Relaxed surfaces of Y2Rh2Ga (Immm)

Miller indices refer to the conventional cell with roughly a = 4.2 Å, b = 5.8 Å, c = 8.4 Å. A slab's termination, or an adsorbate's site, needn't be the most stable one. Unless it was free, the lattice is the bulk crystal's, which may come from another functional.

A (001) slab (2 Ga, 4 Rh and 4 Y atoms), relaxed in RPBE:
10
Lattice="4.1888 0 0 0 5.8734 0 0 0 22.9263" pbc="T T F"
Y 0 0 7.894
Ga 0 2.937 9.17
Rh 2.094 1.425 9.321
Rh 2.094 4.448 9.321
Y 0 0 11.153
Y 2.094 2.937 11.773
Rh 0 1.511 13.605
Rh 0 4.362 13.605
Ga 2.094 0 13.757
Y 2.094 2.937 15.032

A (001) slab with C added as an adsorbate (1 C, 4 Ga, 8 Rh and 8 Y atoms), relaxed in RPBE with the first 12 atoms held:
21
Lattice="4.1888 5.8734 0 -4.1888 5.8734 0 0 0 22.9263" pbc="T T F"
Y 0 0 6.644
Y 0 5.873 6.644
Ga 0 2.937 7.92
Ga 0 8.81 7.92
Rh -2.094 4.448 8.071
Rh 2.094 4.448 8.071
Rh -2.094 7.299 8.071
Rh 2.094 7.299 8.071
Y 0 0 9.903
Y 0 5.873 9.903
Y -2.094 2.937 10.523
Y 2.094 2.937 10.523
Rh 0 7.36 12.33
Rh 0 10.263 12.33
Rh 0 1.467 12.446
Rh 0 4.409 12.447
Ga -2.094 5.875 12.431
Ga 2.094 5.875 12.431
C 0 2.937 13.724
Y -1.856 8.812 13.959
Y 1.856 8.812 13.959
